Relaxed point defects in Ti2Ge3 (Immm)

Each is one defect in a periodic cell, named by the atoms that it adds and removes. Nearby atoms may have rearranged, and its site needn't be the most stable one. Unless it was free, the lattice is the bulk crystal's, which may come from another functional.

One Ti vacancy (Ge36Ti23), relaxed in r2SCAN:
59
Lattice="0 7.0436 6.535 0 -7.0436 6.535 10.7323 0 0" pbc="T T T"
Ge 1.838 0.047 1.247
Ge 8.894 0.047 1.247
Ge 5.366 -0.01 1.276
Ge 0 0.022 3.021
Ti 5.366 1.891 3.24
Ti 1.779 -1.886 3.257
Ti 5.366 -1.894 3.258
Ti 8.954 -1.886 3.257
Ge 3.573 -0.01 3.298
Ge 7.159 -0.01 3.298
Ti 1.798 1.898 3.291
Ti 8.935 1.898 3.291
Ge 0 -3.544 4.535
Ge 3.561 -3.513 4.544
Ge 7.171 -3.513 4.544
Ge 0 3.539 4.542
Ge 3.583 3.519 4.533
Ge 7.15 3.519 4.533
Ge 1.728 -0.016 5.255
Ge 5.366 -0.013 5.272
Ge 9.005 -0.016 5.255
Ti 3.618 -5.393 6.535
Ti 7.115 -5.393 6.535
Ge 1.705 -3.678 6.535
Ge 9.028 -3.678 6.535
Ge 5.366 -3.484 6.535
Ti 0 -1.688 6.535
Ti 3.545 -1.63 6.535
Ti 7.188 -1.63 6.535
Ti 0 1.631 6.535
Ti 3.554 1.621 6.535
Ti 7.178 1.621 6.535
Ge 1.783 3.543 6.535
Ge 5.366 3.498 6.535
Ge 8.95 3.543 6.535
Ti 3.594 5.401 6.535
Ti 7.138 5.401 6.535
Ti 0 5.461 6.535
Ge 1.728 -0.016 7.815
Ge 5.366 -0.013 7.798
Ge 9.005 -0.016 7.815
Ge 0 -3.544 8.535
Ge 3.561 -3.513 8.525
Ge 7.171 -3.513 8.525
Ge 0 3.539 8.528
Ge 3.583 3.519 8.537
Ge 7.15 3.519 8.537
Ti 1.779 -1.886 9.813
Ti 5.366 -1.894 9.811
Ti 8.954 -1.886 9.813
Ge 3.573 -0.01 9.772
Ge 7.159 -0.01 9.772
Ti 1.798 1.898 9.779
Ti 5.366 1.891 9.83
Ti 8.935 1.898 9.779
Ge 0 0.022 10.049
Ge 1.838 0.047 11.823
Ge 5.366 -0.01 11.794
Ge 8.894 0.047 11.823

One Ge vacancy (Ge35Ti24), relaxed in r2SCAN:
59
Lattice="0 7.0436 6.535 0 -7.0436 6.535 10.7323 0 0" pbc="T T T"
Ge 2.049 -0.031 1.245
Ge 8.833 -0.019 1.162
Ge 5.293 0.013 1.303
Ge 0.029 0.105 2.78
Ti 9.011 -1.827 3.211
Ge 7.183 0.001 3.245
Ti 1.919 1.846 3.222
Ti 8.915 1.918 3.206
Ti 5.453 -1.917 3.296
Ti 1.716 -1.847 3.279
Ti 5.354 1.827 3.289
Ge 3.605 -0.105 3.724
Ge 0.085 3.521 4.25
Ge 3.642 3.521 4.509
Ge 7.06 3.521 4.47
Ge 7.535 -3.523 4.627
Ge 10.535 -3.523 4.605
Ge 2.308 -3.523 5.226
Ge 9.069 -0.015 5.196
Ge 1.584 0.031 5.256
Ge 5.536 0.021 5.337
Ge 5.205 -3.523 5.546
Ge 9.002 3.521 6.164
Ti 3.591 -5.398 6.477
Ti 7.181 -5.333 6.517
Ti 7.181 -1.712 6.517
Ti 3.591 -1.647 6.477
Ti 3.628 1.664 6.484
Ti 7.184 1.695 6.52
Ge 1.816 3.521 6.525
Ti 7.184 5.347 6.52
Ti 3.628 5.378 6.484
Ti 0.044 -5.397 6.557
Ti 0.044 -1.649 6.557
Ti 0.005 1.662 6.555
Ti 0.005 5.38 6.555
Ge 5.366 3.521 6.865
Ge 9.159 -3.523 7.489
Ge 8.833 0.017 7.697
Ge 1.328 -3.523 7.807
Ge 2.049 0.029 7.78
Ge 5.293 -0.015 7.838
Ge 3.833 -3.523 8.428
Ge 6.828 -3.523 8.405
Ge 10.719 3.521 8.526
Ge 7.307 3.521 8.565
Ge 3.553 3.521 8.79
Ge 0.029 -0.107 9.315
Ti 8.915 -1.919 9.741
Ti 9.011 1.825 9.746
Ti 1.919 -1.848 9.757
Ti 5.354 -1.828 9.824
Ge 7.183 -0.003 9.78
Ti 1.716 1.845 9.814
Ti 5.453 1.915 9.831
Ge 3.605 0.103 10.259
Ge 9.069 0.013 11.731
Ge 1.584 -0.033 11.791
Ge 5.536 -0.023 11.872
